Relaxed surfaces of Ti5C3GaIn (R3m)

Miller indices refer to the conventional cell with roughly a = 3.1 Å, c = 47.8 Å. A slab's termination, or an adsorbate's site, needn't be the most stable one. Unless it was free, the lattice is the bulk crystal's, which may come from another functional.

A (0001) slab (3 C, 1 Ga, 1 In and 5 Ti atoms), relaxed in PBEsol with the first 4 atoms held:
10
Lattice="3.0764 0 0 -1.5382 2.6642 0 0 0 28.3846" pbc="T T F"
Ti 0 0 12.099
C 1.538 0.888 13.373
Ti 0 1.776 14.427
Ga 0 0 16.619
In 0 0 7.342
Ti 1.538 0.888 9.774
C 0 1.776 10.822
Ti 0 1.776 18.781
C 1.538 0.888 19.934
Ti 0 0 21.024

A (0001) slab (3 C, 1 Ga, 1 In and 5 Ti atoms), relaxed in PBEsol with the first 3 atoms held:
10
Lattice="3.0764 0 0 -1.5382 2.6642 0 0 0 28.3699" pbc="T T F"
Ti 1.538 0.888 12.001
Ga 0 1.776 14.194
Ti 1.538 0.888 16.366
Ti 0 0 7.371
C 1.538 0.888 8.37
Ti 0 1.776 9.683
C 0 0 10.947
C 0 0 17.494
Ti 0 1.776 18.614
In 1.538 0.888 21.032
